Relaxed structures from a DFT study of N on O's site in amorphous In-Ga-Zn oxide (In:Ga:Zn = 1:4:1)

They can include metastable forms and reference structures, such as a clean host or a free molecule. Learned potentials proposed many of the starting structures, and made any amorphous part.

A periodic cell (Ga48In12NO101Zn12, charge +1), relaxed in r2SCAN:
174
Lattice="12.8583 0 0 0 12.8583 0 0 0 12.8583" pbc="T T T"
O 2.575 10.958 0.024
Ga 11.772 8.176 0.075
Ga 6.163 10.088 0.176
In 1.715 0.018 0.266
Ga 9.793 2.348 0.312
Ga 3.436 5.049 0.478
Ga 7.032 6.807 0.538
O 11.021 6.455 0.644
O 7.472 11.451 0.604
O 6.047 1.109 0.671
Zn 11.669 12.306 0.778
O 11.281 1.512 0.889
O 4.187 3.387 0.982
O 6.989 8.575 0.999
O 1.509 2.095 1.177
O 8.37 5.667 1.196
Ga 5.064 12.399 1.28
Zn 6.931 4.243 1.529
Ga 9.036 11.381 1.611
O 3.455 0.398 1.712
O 8.627 2.757 1.704
O 5.796 5.977 1.661
O 5.172 10.56 1.723
O 2.007 8.912 1.771
O 0.503 12.168 1.807
Ga 3.137 2.276 2.02
In 12.572 2.732 2.019
O 11.744 8.791 1.963
O 3.012 5.829 2.162
Zn 7.072 1.497 2.36
Ga 11.32 5.987 2.388
Zn 3.596 9.72 2.351
O 10.614 11.966 2.466
O 11.044 4.174 2.559
Ga 0.559 8.232 2.637
O 8.868 9.79 2.664
O 0.213 6.404 2.81
Ga 4.614 6.495 2.956
In 6.873 8.9 3.047
O 8.257 12.792 2.97
O 6.471 3.167 3.099
O 5.65 0.026 3.174
Ga 9.382 3.54 3.185
Ga 10.374 8.902 3.207
O 10.173 7.046 3.422
O 4.712 8.307 3.426
Ga 0.326 12.856 3.445
O 1.054 3.709 3.485
Ga 1.667 5.437 3.464
Ga 10.068 0.477 3.612
O 11.932 1.359 3.609
O 3.715 2.467 3.792
In 3.746 0.097 4.026
O 3.386 10.751 4.114
Ga 6.991 12.011 4.096
O 1.799 0.624 4.334
Ga 5.205 3.555 4.306
O 0.642 8.813 4.336
O 9.606 2.144 4.4
O 8.569 4.635 4.376
O 4.696 5.321 4.36
Ga 8.785 6.41 4.467
O 7.32 7.508 4.513
O 6.351 10.317 4.494
Zn 1.569 10.438 4.723
Zn 1.749 2.535 4.846
O -0.001 11.667 4.848
O 2.145 6.272 5.048
O 10.649 9.366 5.053
Ga 4.65 9.636 5.084
Zn 11.478 2.476 5.276
O 10.009 12.381 5.255
Ga 11.243 11.045 5.456
O 7.249 12.587 5.843
O 4.545 0.636 5.915
O 10.932 4.147 6.049
Zn 9.064 3.525 6.1
In 1.104 7.819 6.114
O 5.384 3.368 6.217
In 3.911 6.084 6.184
O 9.249 6.978 6.184
O 4.307 8.243 6.311
O 12.722 1.684 6.441
O 12.077 7.016 6.543
Ga 10.632 8.099 6.493
O 2.354 2.702 6.62
O 1.627 9.9 6.588
O 4.574 10.808 6.647
Ga 8.905 0.001 6.691
Ga 4.05 2.166 6.794
In 7.354 7.536 6.816
Ga 5.637 12.303 6.753
O 5.833 6.171 6.949
In 0.47 12.676 6.921
O 11.782 11.296 7.222
O 9.315 1.66 7.311
Ga 11.65 5.274 7.28
O 8.042 4.449 7.41
Ga 6.226 4.501 7.571
Ga 2.911 10.727 7.564
O 0.541 4.893 7.664
O 2.325 12.445 7.731
O 2.022 7.351 7.908
O 6.564 9.201 7.926
O 9.04 11.434 7.881
O 3.554 4.968 7.974
In 0.688 2.823 8.052
Ga 4.798 8.573 8.106
O 10.44 8.84 8.173
O 6.283 12.518 8.442
Ga 10.626 10.642 8.465
O 4.337 1.973 8.605
Ga 1.935 5.572 8.664
O 10.529 5.878 8.654
O 7.892 6.833 8.77
Ga 10.052 2.254 8.89
O 11.58 3.244 8.891
O 3.405 9.546 8.924
Ga 8.807 5.226 8.986
O 0.532 0.894 9.103
In 7.424 10.842 9.087
Ga 3.971 3.662 9.391
O 5.79 4.225 9.37
Ga 1.818 8.384 9.524
Ga 5.223 0.681 9.584
O 2.029 3.662 9.598
O 8.904 3.462 9.738
O 5.172 7.544 9.653
Ga 2.106 12.853 9.695
In 11.316 7.515 9.766
O 0.069 8.907 9.776
O 3.916 12.305 9.838
Ga 7.067 7.788 10.096
O 10.631 0.972 10.178
O 10.884 11 10.235
O 1.506 11.161 10.165
O 2.095 6.551 10.271
O 7.893 9.391 10.495
Ga 12.443 1.135 10.727
Zn 11.609 4.051 10.718
O 8.009 12.109 10.677
O 12.237 5.868 10.808
Ga 12.709 10.719 10.855
O 6.167 1.414 10.965
Zn 7.772 2.763 11.068
Zn 5.914 5.12 11.109
O 8.596 5.896 11.188
Ga 4.167 7.669 11.248
In 3.718 10.719 11.153
Ga 9.701 12.616 11.224
O 2.216 1.07 11.339
O 3.933 3.226 11.256
O 2.639 8.768 11.312
O 0.045 2.75 11.43
Ga 1.929 2.988 11.412
N 7.269 6.516 11.508
Zn 9.51 9.868 11.492
O 10.518 8.263 11.574
Ga 0.956 6.101 11.695
O 5.178 9.185 11.754
O 12.628 12.527 11.839
Ga 7 0.002 12.125
O 4.406 6.093 12.132
O 8.696 1.212 12.165
O 10.256 3.863 12.235
O 5.343 11.804 12.248
Ga 5.224 2.502 12.419
O 6.64 3.719 12.392
O 1.814 4.643 12.492
O 12.694 9.883 12.507
Ga 9.633 5.513 12.718
O 10 11.433 12.71
O 0.679 7.495 12.853
Ga 1.585 9.312 12.855

A periodic cell (Ga48In12NO101Zn12, charge +1), relaxed in HSE06:
174
Lattice="12.8583 0 0 0 12.8583 0 0 0 12.8583" pbc="T T T"
O 2.552 10.968 0.005
Ga 11.782 8.163 0.069
Ga 6.15 10.102 0.201
In 1.704 0.022 0.275
Ga 9.791 2.359 0.319
Ga 3.434 5.053 0.471
Ga 7.026 6.821 0.541
O 7.467 11.456 0.611
O 6.043 1.115 0.67
O 11.011 6.459 0.652
Zn 11.657 12.339 0.783
O 11.282 1.54 0.898
O 4.17 3.384 0.964
O 6.966 8.582 1.023
O 1.497 2.093 1.206
O 8.359 5.682 1.199
Ga 5.055 12.413 1.279
Zn 6.928 4.256 1.528
O 5.783 5.985 1.648
Ga 9.03 11.379 1.611
O 3.451 0.403 1.706
O 8.633 2.766 1.713
O 5.147 10.582 1.721
O 2.012 8.91 1.754
O 0.49 12.187 1.81
Ga 3.135 2.273 2.016
In 12.573 2.731 2.045
O 11.75 8.782 1.96
O 3.014 5.823 2.16
Zn 7.068 1.506 2.361
Ga 11.329 5.993 2.39
Zn 3.595 9.711 2.372
O 10.591 11.988 2.459
O 11.054 4.181 2.559
Ga 0.568 8.234 2.626
O 8.877 9.784 2.658
O 0.221 6.409 2.804
Ga 4.612 6.495 2.952
O 8.243 12.793 2.988
O 6.467 3.178 3.097
In 6.884 8.897 3.063
O 5.638 0.033 3.181
Ga 9.399 3.544 3.186
Ga 10.382 8.9 3.203
O 10.181 7.049 3.425
O 4.72 8.303 3.429
Ga 0.326 0.005 3.451
O 1.048 3.721 3.501
Ga 1.668 5.441 3.465
Ga 10.053 0.477 3.622
O 11.928 1.356 3.618
O 3.719 2.477 3.783
In 3.745 0.092 4.027
O 3.386 10.75 4.128
Ga 6.975 12.021 4.103
O 1.813 0.636 4.297
Ga 5.202 3.563 4.301
O 0.669 8.802 4.324
O 9.61 2.148 4.398
O 8.59 4.646 4.368
O 4.695 5.327 4.358
Ga 8.79 6.419 4.466
O 7.328 7.511 4.512
O 6.343 10.321 4.48
Zn 1.561 10.436 4.736
Zn 1.78 2.537 4.838
O 0.007 11.68 4.858
O 2.157 6.272 5.047
O 10.673 9.373 5.045
Ga 4.652 9.635 5.087
Zn 11.477 2.46 5.295
O 10.007 12.376 5.261
Ga 11.253 11.054 5.455
O 4.54 0.622 5.918
O 7.242 12.569 5.858
Zn 9.061 3.532 6.089
O 10.932 4.134 6.066
In 1.106 7.806 6.1
O 5.382 3.362 6.209
In 3.923 6.096 6.179
O 9.243 7.004 6.178
O 4.327 8.241 6.317
O 12.72 1.672 6.465
O 12.078 7.008 6.51
Ga 10.642 8.102 6.482
O 2.354 2.678 6.626
O 1.628 9.871 6.585
O 4.567 10.798 6.656
Ga 8.903 12.846 6.698
Ga 4.054 2.159 6.79
In 7.354 7.527 6.824
Ga 5.628 12.291 6.762
O 5.847 6.161 6.927
In 0.449 12.681 6.973
O 11.776 11.3 7.222
O 9.316 1.637 7.326
Ga 11.656 5.281 7.267
O 8.034 4.432 7.407
Ga 6.22 4.497 7.565
Ga 2.895 10.709 7.561
O 0.535 4.883 7.672
O 2.303 12.417 7.742
O 2.011 7.346 7.894
O 6.58 9.202 7.912
O 9.043 11.424 7.887
O 3.554 4.968 7.952
In 0.686 2.823 8.054
Ga 4.813 8.598 8.107
O 10.472 8.833 8.162
Ga 10.63 10.63 8.464
O 6.259 12.484 8.457
O 4.367 1.972 8.594
Ga 1.941 5.572 8.642
O 10.538 5.883 8.643
O 7.892 6.814 8.77
Ga 10.055 2.247 8.895
O 11.585 3.224 8.904
O 3.401 9.537 8.917
Ga 8.82 5.216 8.96
O 0.534 0.891 9.108
In 7.435 10.84 9.089
Ga 3.973 3.654 9.38
O 5.776 4.244 9.362
Ga 1.82 8.371 9.517
Ga 5.217 0.674 9.591
O 2.04 3.651 9.581
O 8.906 3.464 9.73
O 5.193 7.577 9.658
Ga 2.093 12.839 9.713
In 11.332 7.507 9.769
O 0.076 8.888 9.774
O 3.902 12.313 9.865
Ga 7.087 7.782 10.095
O 10.627 0.966 10.189
O 2.081 6.545 10.249
O 10.892 10.988 10.227
O 1.491 11.153 10.165
O 7.912 9.385 10.469
Ga 12.442 1.134 10.73
Zn 11.609 4.048 10.726
O 8.004 12.106 10.685
O 12.233 5.867 10.813
Ga 12.704 10.717 10.863
O 6.166 1.408 10.964
Zn 7.772 2.761 11.065
Zn 5.913 5.133 11.111
O 3.932 3.201 11.24
O 8.583 5.917 11.213
In 3.716 10.726 11.17
Ga 9.686 12.628 11.237
Ga 4.19 7.691 11.253
O 2.651 8.762 11.306
O 2.19 1.064 11.35
O 0.052 2.748 11.42
Ga 1.932 2.986 11.394
N 7.281 6.525 11.517
Zn 9.531 9.867 11.476
O 10.536 8.26 11.565
Ga 0.96 6.098 11.679
O 5.177 9.21 11.767
O 12.619 12.528 11.841
Ga 6.992 0.003 12.128
O 4.394 6.103 12.12
O 8.695 1.221 12.171
O 10.236 3.872 12.237
O 5.341 11.814 12.258
Ga 5.223 2.506 12.412
O 6.632 3.722 12.383
O 1.827 4.644 12.468
O 12.699 9.865 12.499
Ga 9.623 5.519 12.728
O 9.991 11.44 12.706
O 0.683 7.485 12.841
Ga 1.588 9.307 12.843

A periodic cell (Ga48In12NO101Zn12, net moment 1 μB), relaxed in r2SCAN:
174
Lattice="12.8583 0 0 0 12.8583 0 0 0 12.8583" pbc="T T T"
O 0.723 7.45 0.046
Ga 1.651 9.272 0.011
O 2.61 10.946 0.034
Ga 11.842 8.161 0.147
Ga 6.138 10.12 0.14
Ga 9.698 2.393 0.252
In 1.707 12.846 0.26
Ga 6.605 6.753 0.406
Ga 3.373 5.127 0.56
O 7.448 11.453 0.605
O 5.989 1.159 0.667
O 11.033 6.444 0.657
O 8.224 5.806 0.762
Zn 11.652 12.377 0.809
O 11.202 1.548 0.868
O 4.131 3.436 0.979
O 6.797 8.533 0.95
O 1.484 2.081 1.202
Ga 5.033 12.42 1.243
Zn 7.04 4.272 1.465
Ga 9.006 11.382 1.616
O 3.428 0.396 1.72
O 8.61 2.817 1.702
O 5.116 10.58 1.671
O 2.013 8.898 1.798
O 0.489 12.165 1.816
O 5.908 5.954 1.927
Ga 3.131 2.271 1.996
In 12.537 2.725 1.972
O 11.758 8.774 2.01
Zn 7.058 1.504 2.331
O 2.97 5.757 2.311
Ga 11.296 5.977 2.398
Zn 3.601 9.705 2.364
O 10.589 11.946 2.492
O 11.048 4.164 2.577
O 8.837 9.744 2.614
Ga 0.578 8.207 2.672
O 0.185 6.39 2.875
O 6.46 3.172 3.049
In 6.848 8.81 2.996
O 8.24 12.793 2.977
Ga 4.575 6.45 3.059
O 5.643 0.017 3.16
Ga 9.395 3.525 3.193
Ga 10.339 8.873 3.201
O 10.1 7.021 3.404
O 4.669 8.285 3.475
Ga 0.335 12.842 3.454
Ga 10.044 0.447 3.644
O 11.926 1.333 3.577
O 0.954 3.679 3.576
Ga 1.607 5.398 3.573
O 3.697 2.452 3.777
In 3.748 0.06 4.011
O 3.398 10.733 4.128
Ga 6.97 11.979 4.079
Ga 5.204 3.529 4.256
O 1.805 0.59 4.356
O 9.611 2.127 4.404
O 8.571 4.625 4.36
O 0.699 8.818 4.351
O 6.345 10.271 4.44
O 4.69 5.277 4.471
Ga 8.737 6.396 4.502
O 7.266 7.493 4.55
Zn 1.579 10.46 4.731
Zn 1.805 2.508 4.843
O 12.84 11.654 4.854
O 10.627 9.331 5.045
Zn 11.674 2.514 5.141
O 2.155 6.239 5.128
Ga 4.662 9.579 5.079
O 9.995 12.344 5.279
Ga 11.231 11.003 5.449
O 7.252 12.509 5.846
O 4.54 0.542 5.923
O 11.032 4.11 5.923
O 5.45 3.206 6.146
Zn 9.206 3.348 6.051
In 1.148 7.839 6.133
O 9.187 7.008 6.212
In 3.922 6.045 6.287
O 12.103 7 6.308
O 4.406 8.173 6.345
O 12.704 1.646 6.468
Ga 10.638 8.049 6.497
O 2.381 2.686 6.625
O 1.64 9.913 6.596
O 4.572 10.745 6.656
Ga 8.895 12.758 6.742
Ga 4.054 2.079 6.784
In 7.273 7.532 6.838
Ga 5.655 12.224 6.77
O 5.892 6.008 7.01
In 0.424 12.634 6.953
Ga 11.767 5.296 7.077
O 11.762 11.232 7.219
O 8.209 4.371 7.292
O 9.287 1.561 7.375
Ga 6.401 4.278 7.364
O 0.587 4.846 7.622
Ga 2.904 10.764 7.576
O 2.303 12.474 7.723
O 2.036 7.299 7.917
O 9.034 11.323 7.915
O 6.527 9.162 7.994
In 0.655 2.784 8.068
O 3.589 4.924 8.061
Ga 4.749 8.604 8.161
O 10.519 8.751 8.193
O 10.664 5.913 8.413
Ga 10.639 10.556 8.496
O 6.307 12.427 8.459
O 4.393 1.941 8.586
Ga 1.935 5.513 8.704
O 7.791 6.653 8.806
Ga 10.013 2.2 8.945
O 11.549 3.18 8.928
Ga 9.028 5.185 8.86
O 3.367 9.592 8.932
O 0.497 0.859 9.132
O 5.946 4.094 9.218
In 7.433 10.719 9.174
Ga 4.015 3.61 9.388
O 4.643 7.332 9.513
Ga 5.263 0.637 9.583
O 2.015 3.596 9.581
Ga 1.88 8.305 9.568
Ga 2.107 0.021 9.705
O 8.891 3.487 9.711
Zn 5.994 5.976 9.671
In 11.356 7.4 9.833
O 0.125 8.838 9.811
O 3.913 12.312 9.787
O 11.016 11.001 10.215
O 1.545 11.179 10.186
O 10.594 0.955 10.257
O 2.042 6.484 10.294
O 8.381 9.319 10.393
Ga 8.137 7.534 10.457
Zn 7.3 3.22 10.693
O 9.408 6.19 10.742
O 7.957 12.058 10.709
Ga 12.421 1.098 10.767
Zn 11.595 3.983 10.753
O 12.265 5.777 10.831
O 6.169 1.478 10.918
Ga 12.779 10.653 10.861
In 3.696 10.742 11.117
O 3.934 3.275 11.226
Ga 4.292 7.72 11.314
O 2.691 8.758 11.33
Ga 9.607 12.663 11.308
O 2.262 1.069 11.352
Ga 1.945 2.978 11.408
N 6.672 6.78 11.376
O 0.06 2.71 11.462
O 5.302 9.318 11.517
O 10.654 8.313 11.633
Zn 9.791 9.972 11.55
Ga 0.956 6.064 11.733
O 12.673 12.518 11.889
Ga 6.972 0.099 12.13
O 10.232 3.895 12.22
O 5.321 11.874 12.229
O 8.66 1.098 12.308
Ga 5.229 2.637 12.436
O 6.652 3.772 12.411
O 1.819 4.614 12.52
Ga 9.673 5.627 12.517
O 12.771 9.863 12.536
O 4.274 6.533 12.681
O 10.036 11.475 12.75

A periodic cell (Ga48In12NO101Zn12, net moment 1 μB), relaxed in HSE06:
174
Lattice="12.8583 0 0 0 12.8583 0 0 0 12.8583" pbc="T T T"
O 0.723 7.445 0.037
Ga 1.648 9.277 0.002
O 2.589 10.96 0.014
Ga 11.846 8.152 0.139
Ga 6.125 10.129 0.157
Ga 9.697 2.401 0.259
In 1.693 12.85 0.265
Ga 6.634 6.775 0.421
Ga 3.37 5.125 0.555
O 7.446 11.453 0.611
O 5.983 1.159 0.664
O 11.025 6.448 0.663
O 8.23 5.81 0.762
Zn 11.641 12.403 0.808
O 11.204 1.574 0.878
O 4.115 3.428 0.966
O 6.794 8.549 0.978
O 1.471 2.08 1.227
Ga 5.021 12.428 1.237
Zn 7.034 4.274 1.453
Ga 9.002 11.38 1.614
O 3.423 0.399 1.714
O 8.615 2.828 1.708
O 5.092 10.597 1.665
O 2.017 8.899 1.782
O 0.478 12.183 1.817
O 5.899 5.959 1.906
Ga 3.126 2.267 1.994
In 12.538 2.722 2.001
O 11.765 8.764 2.006
Zn 7.05 1.511 2.33
O 2.976 5.754 2.309
Ga 11.306 5.983 2.397
Zn 3.603 9.694 2.384
O 10.569 11.967 2.483
O 11.058 4.171 2.577
O 8.851 9.743 2.616
Ga 0.588 8.204 2.658
O 0.195 6.39 2.865
In 6.863 8.816 3.014
O 8.228 12.797 2.992
O 6.462 3.181 3.052
Ga 4.58 6.45 3.05
O 5.631 0.019 3.164
Ga 9.409 3.531 3.191
Ga 10.352 8.874 3.2
O 10.114 7.026 3.41
O 4.68 8.281 3.478
Ga 0.335 12.847 3.458
Ga 10.03 0.449 3.648
O 11.926 1.33 3.589
O 0.96 3.686 3.586
Ga 1.613 5.399 3.571
O 3.704 2.459 3.769
In 3.748 0.052 4.011
O 3.397 10.73 4.139
Ga 6.957 11.99 4.085
O 1.819 0.596 4.326
Ga 5.202 3.534 4.252
O 0.727 8.796 4.339
O 9.618 2.133 4.4
O 8.596 4.639 4.357
O 6.338 10.278 4.43
O 4.694 5.283 4.465
Ga 8.748 6.408 4.504
O 7.281 7.5 4.55
Zn 1.571 10.449 4.742
Zn 1.826 2.505 4.839
O 12.849 11.662 4.859
O 10.654 9.34 5.04
O 2.163 6.228 5.132
Ga 4.663 9.578 5.082
Zn 11.658 2.492 5.17
O 9.993 12.343 5.28
Ga 11.24 11.016 5.448
O 4.54 0.535 5.923
O 11.035 4.104 5.944
O 7.246 12.496 5.858
Zn 9.201 3.377 6.043
O 5.446 3.213 6.143
In 1.151 7.82 6.122
O 9.185 7.036 6.21
In 3.934 6.051 6.277
O 12.105 6.998 6.313
O 4.409 8.173 6.348
O 12.714 1.641 6.484
Ga 10.649 8.057 6.491
O 2.385 2.664 6.632
O 1.638 9.88 6.593
O 4.566 10.738 6.656
Ga 8.893 12.755 6.742
Ga 4.061 2.076 6.779
Ga 5.647 12.215 6.775
In 7.279 7.526 6.85
O 5.899 6.013 6.996
In 0.411 12.644 6.993
Ga 11.768 5.298 7.085
O 11.759 11.246 7.218
O 8.197 4.37 7.301
O 9.288 1.548 7.385
Ga 6.392 4.285 7.366
O 0.581 4.842 7.637
Ga 2.892 10.741 7.568
O 2.285 12.443 7.731
O 2.03 7.297 7.909
O 9.037 11.321 7.915
O 3.594 4.926 8.045
O 6.533 9.156 7.992
In 0.657 2.788 8.072
Ga 4.752 8.605 8.162
O 10.539 8.755 8.183
O 10.663 5.916 8.42
Ga 10.644 10.553 8.49
O 6.283 12.395 8.47
O 4.42 1.939 8.574
Ga 1.946 5.517 8.687
O 7.79 6.646 8.813
Ga 10.015 2.195 8.947
O 11.552 3.167 8.933
Ga 9.028 5.182 8.863
O 3.366 9.586 8.926
O 0.502 0.858 9.131
O 5.937 4.107 9.215
In 7.446 10.72 9.169
Ga 4.015 3.6 9.376
O 4.649 7.347 9.522
Ga 5.257 0.628 9.586
O 2.028 3.591 9.566
Ga 1.878 8.301 9.56
Ga 2.096 0.006 9.719
O 8.888 3.483 9.702
Zn 5.991 5.987 9.68
In 11.367 7.397 9.835
O 0.126 8.825 9.807
O 3.899 12.32 9.815
O 11.026 10.99 10.204
O 1.533 11.17 10.183
O 10.592 0.95 10.263
O 2.034 6.484 10.277
O 8.378 9.317 10.382
Ga 8.146 7.534 10.454
Zn 7.29 3.205 10.68
O 9.404 6.191 10.746
O 7.96 12.054 10.712
Ga 12.421 1.096 10.765
Zn 11.599 3.985 10.757
O 12.264 5.783 10.837
O 6.172 1.464 10.913
Ga 12.776 10.643 10.86
In 3.694 10.744 11.128
O 3.934 3.242 11.209
Ga 4.281 7.728 11.319
O 2.684 8.762 11.324
Ga 9.596 12.674 11.318
O 2.235 1.064 11.359
O 0.066 2.709 11.442
Ga 1.947 2.975 11.392
N 6.681 6.802 11.391
O 5.282 9.323 11.545
Zn 9.801 9.973 11.532
O 10.661 8.31 11.625
Ga 0.962 6.064 11.723
O 12.667 12.521 11.889
Ga 6.969 0.096 12.132
O 10.221 3.897 12.218
O 5.324 11.876 12.233
O 8.658 1.103 12.317
Ga 5.225 2.637 12.433
O 6.645 3.765 12.402
O 1.829 4.614 12.498
Ga 9.675 5.628 12.517
O 12.77 9.851 12.527
O 4.256 6.519 12.655
O 10.027 11.477 12.743

A periodic cell (Ga48In12NO101Zn12, charge -1), relaxed in r2SCAN:
174
Lattice="12.8583 0 0 0 12.8583 0 0 0 12.8583" pbc="T T T"
O 0.755 7.412 0.039
Ga 6.17 10.162 0.122
O 2.648 10.911 0.056
Ga 11.891 8.165 0.15
Ga 9.693 2.408 0.261
In 1.711 12.796 0.261
Ga 6.722 6.749 0.374
Ga 3.33 5.147 0.542
O 7.457 11.495 0.618
O 5.992 1.204 0.69
O 11.062 6.454 0.663
O 8.296 5.803 0.818
Zn 11.656 12.384 0.81
O 11.194 1.556 0.876
O 6.843 8.562 0.922
O 4.106 3.449 0.973
O 1.466 2.053 1.23
Ga 5.04 12.442 1.247
Zn 7.038 4.29 1.47
Ga 9.014 11.39 1.617
O 3.425 0.395 1.732
O 8.612 2.821 1.718
O 5.147 10.591 1.665
O 2.034 8.87 1.792
O 0.49 12.147 1.831
O 5.913 5.982 1.868
Ga 3.123 2.272 1.987
In 12.529 2.73 1.977
O 11.777 8.782 2.013
Zn 7.06 1.522 2.344
O 2.952 5.724 2.326
Zn 3.61 9.723 2.315
Ga 11.297 5.983 2.401
O 10.588 11.967 2.493
O 11.045 4.17 2.586
O 8.856 9.755 2.613
Ga 0.597 8.202 2.67
O 0.184 6.39 2.884
Ga 4.569 6.456 3
In 6.846 8.818 2.968
O 8.241 12.808 2.992
O 6.458 3.193 3.055
O 5.645 0.032 3.166
Ga 9.391 3.54 3.204
Ga 10.353 8.877 3.198
O 10.113 7.029 3.416
O 4.675 8.29 3.44
Ga 0.332 12.846 3.457
O 11.922 1.335 3.586
O 0.923 3.679 3.601
Ga 1.599 5.392 3.587
Ga 10.038 0.458 3.657
O 3.686 2.462 3.772
In 3.745 0.059 4.012
O 3.393 10.734 4.098
Ga 6.968 11.986 4.082
Ga 5.189 3.55 4.249
O 1.8 0.582 4.374
O 9.61 2.14 4.417
O 8.57 4.641 4.371
O 4.689 5.301 4.437
O 0.705 8.808 4.352
O 6.347 10.277 4.42
Ga 8.734 6.414 4.503
O 7.282 7.525 4.54
Zn 1.578 10.457 4.711
Zn 1.809 2.506 4.837
O 12.831 11.65 4.85
O 10.633 9.332 5.047
Ga 4.664 9.581 5.047
Zn 11.684 2.528 5.144
O 2.137 6.228 5.145
O 9.981 12.344 5.288
Ga 11.222 11.008 5.454
O 4.548 0.548 5.919
O 11.025 4.115 5.93
O 7.249 12.504 5.855
O 5.439 3.215 6.135
Zn 9.204 3.353 6.066
In 1.147 7.845 6.146
O 9.187 7.011 6.221
In 3.926 6.061 6.268
O 12.104 6.994 6.323
O 4.406 8.185 6.312
O 12.672 1.628 6.481
Ga 10.642 8.05 6.498
O 2.365 2.65 6.625
O 1.62 9.93 6.583
O 4.559 10.757 6.616
Ga 4.052 2.082 6.779
Ga 5.651 12.22 6.776
Ga 8.885 12.745 6.763
O 5.903 5.998 6.941
In 7.274 7.53 6.859
In 0.43 12.622 6.944
Ga 11.751 5.293 7.097
O 11.746 11.244 7.222
O 8.208 4.365 7.315
O 9.265 1.552 7.394
Ga 6.398 4.285 7.358
O 0.574 4.824 7.615
Ga 2.903 10.76 7.558
O 2.303 12.471 7.723
O 2.083 7.287 7.895
O 9.018 11.314 7.942
O 3.586 4.883 8.02
O 6.519 9.175 7.973
In 0.641 2.763 8.073
Ga 4.743 8.592 8.141
O 10.55 8.752 8.191
O 10.651 5.912 8.436
Ga 10.631 10.556 8.503
O 6.301 12.41 8.468
O 4.399 1.929 8.575
Ga 1.942 5.497 8.658
O 7.741 6.638 8.825
O 11.534 3.174 8.92
Ga 9.005 5.207 8.898
O 3.38 9.606 8.903
Ga 9.997 2.197 8.959
O 0.489 0.837 9.137
O 5.935 4.074 9.202
In 7.406 10.692 9.216
Ga 4.006 3.592 9.377
O 4.599 7.31 9.446
Ga 5.27 0.638 9.59
O 2.017 3.556 9.566
Ga 1.976 8.248 9.612
Ga 2.107 0.018 9.708
O 8.893 3.496 9.734
Zn 5.95 5.933 9.724
O 0.189 8.794 9.82
O 3.91 12.328 9.794
In 11.345 7.405 9.851
O 11.052 10.965 10.218
O 1.559 11.181 10.204
O 10.585 0.933 10.258
O 1.984 6.42 10.254
O 8.399 9.277 10.377
Ga 7.973 7.509 10.521
Zn 7.288 3.242 10.698
Zn 11.591 3.968 10.748
O 7.948 12.056 10.728
Ga 12.415 1.062 10.776
O 9.353 6.237 10.768
Ga 12.812 10.56 10.839
O 6.18 1.497 10.911
O 12.213 5.772 10.876
In 3.695 10.74 11.107
O 3.934 3.27 11.218
Ga 4.64 7.712 11.337
O 2.809 8.729 11.311
Ga 9.594 12.66 11.329
O 2.255 1.058 11.367
O 0.047 2.687 11.44
Ga 1.935 2.959 11.401
N 6.451 6.87 11.401
O 5.384 9.489 11.428
Zn 9.787 9.954 11.537
O 10.701 8.327 11.649
Ga 0.951 6.028 11.721
O 12.676 12.505 11.915
Ga 6.961 0.137 12.14
O 10.236 3.901 12.226
O 8.663 1.106 12.319
O 5.31 11.958 12.254
Ga 5.223 2.663 12.45
O 6.663 3.771 12.428
O 1.776 4.562 12.523
Ga 9.704 5.646 12.512
O 12.855 9.83 12.535
O 4.02 6.64 12.708
O 10.04 11.459 12.749
Ga 1.739 9.179 12.829
